Relaxed point defects in CaTa2O6 (P-31m)

Each is one defect in a periodic cell, named by the atoms that it adds and removes. Nearby atoms may have rearranged, and its site needn't be the most stable one. Unless it was free, the lattice is the bulk crystal's, which may come from another functional.

One interstitial He atom (Ca2HeO12Ta4), relaxed in r2SCAN with the lattice free:
19
Lattice="-2.6082 -4.569 0.678 5.2605 -0.0248 -0.6774 -1.2955 -0.7498 10.7057" pbc="T T T"
Ca 4.148 -0.763 -0.318
O 3.353 -2.38 1.265
O 1.028 -0.638 1.436
O 0.709 -3.519 1.692
Ta 1.824 -2.105 2.448
Ta -0.774 -3.606 3.091
O 2.652 -0.509 3.393
O 2.94 -3.38 3.57
O 0.325 -2.172 3.818
Ca -0.481 -0.374 5.242
O 1.336 -3.191 6.589
O -1.238 -1.977 6.831
O -0.975 -4.816 7.009
Ta 2.442 -1.749 7.221
Ta -0.126 -3.232 8.095
O 1.149 -2.01 8.804
O 0.421 -4.752 9.103
O -1.583 -2.724 9.21
He -2.481 -4.601 10.594
